Relaxed structures: I4/mmm NbPd3(112) on P-6m2 WC(11-20)

1 cell of NbPd3(112) on 2 of WC(11-20), with [11-1] along [1-100]; the film is strained by +3.6% and +2.8% in the plane and −2.1% along its normal. The learned potential PET-MAD placed the film on the substrate, for up to three pairs of terminations. DFT then relaxed up to 6 Å on each side of the interface, with the rest of the substrate held and the rest of the film rigid, and the same atoms of each slab alone.

The interface (16 C, 6 Nb, 18 Pd and 16 W atoms), relaxed in r2SCAN+rVV10:
56
Lattice="0 5.0315 0 -5.6658 0 0 0 0 38.4" pbc="T T F"
W -2.833 2.423 7.648
W 0 2.423 7.648
C -4.248 0.961 7.681
C -1.415 0.961 7.681
W -5.665 0.006 8.945
W -2.832 0.006 8.945
C -4.25 3.365 8.976
C -1.417 3.365 8.976
C -4.251 0.836 10.446
C -1.418 0.836 10.446
W -2.833 2.526 10.446
W 0 2.526 10.446
W -5.665 0 11.89
W -2.832 0 11.89
C -4.252 3.351 11.895
C -1.419 3.351 11.895
C -4.248 0.844 13.338
C -1.417 0.844 13.338
W 0 2.515 13.348
W -2.833 2.518 13.351
W -2.833 0.004 14.79
W 0 0.003 14.775
C -4.241 3.351 14.805
C -1.425 3.351 14.805
C -4.235 0.854 16.245
C -1.43 0.854 16.244
W -2.833 2.529 16.294
W 0 2.529 16.266
W 0 0.001 17.594
C -4.29 3.422 17.682
C -1.376 3.422 17.682
W -2.833 5.006 17.664
Pd -2.833 2.639 19.268
Nb 0 2.674 19.338
Pd -4.264 0.264 19.85
Pd -1.402 0.264 19.85
Nb -2.833 1.232 21.921
Pd -4.251 3.566 21.854
Pd -1.414 3.566 21.854
Pd 0 1.066 21.999
Pd -4.24 2.033 24.124
Pd -1.426 2.033 24.124
Pd -2.833 4.54 24.077
Nb 0 4.514 24.078
Pd -4.258 0.398 26.308
Pd -1.407 0.398 26.308
Nb -2.833 2.914 26.305
Pd 0 2.915 26.306
Pd -2.835 1.327 28.507
Pd -4.237 3.812 28.514
Pd -1.426 3.816 28.514
Nb -5.665 1.269 28.607
Nb -2.832 4.781 30.541
Pd -4.254 2.134 30.709
Pd -1.411 2.133 30.708
Pd 0 4.737 30.757

The strained slab of I4/mmm NbPd3(112) alone (6 Nb and 18 Pd atoms), relaxed in r2SCAN+rVV10:
24
Lattice="0 5.0315 0 -5.6658 0 0 0 0 25.6" pbc="T T F"
Pd -2.836 2.729 7.222
Pd -4.229 0.307 7.301
Pd -1.441 0.308 7.3
Nb -0.001 2.733 7.475
Nb -2.834 1.199 9.398
Pd -0.003 1.137 9.5
Pd -4.251 3.661 9.492
Pd -1.418 3.661 9.492
Pd -4.233 2.053 11.697
Pd -1.438 2.053 11.697
Pd -2.835 4.579 11.698
Nb -0.002 4.555 11.733
Pd -4.261 0.455 13.899
Pd -1.41 0.455 13.898
Nb -2.836 2.971 13.896
Pd -0.003 2.972 13.897
Pd -2.838 1.384 16.097
Pd -4.24 3.869 16.105
Pd -1.429 3.873 16.105
Nb -0.002 1.326 16.197
Nb -2.835 4.838 18.132
Pd -4.257 2.191 18.3
Pd -1.414 2.19 18.298
Pd -0.003 4.794 18.347
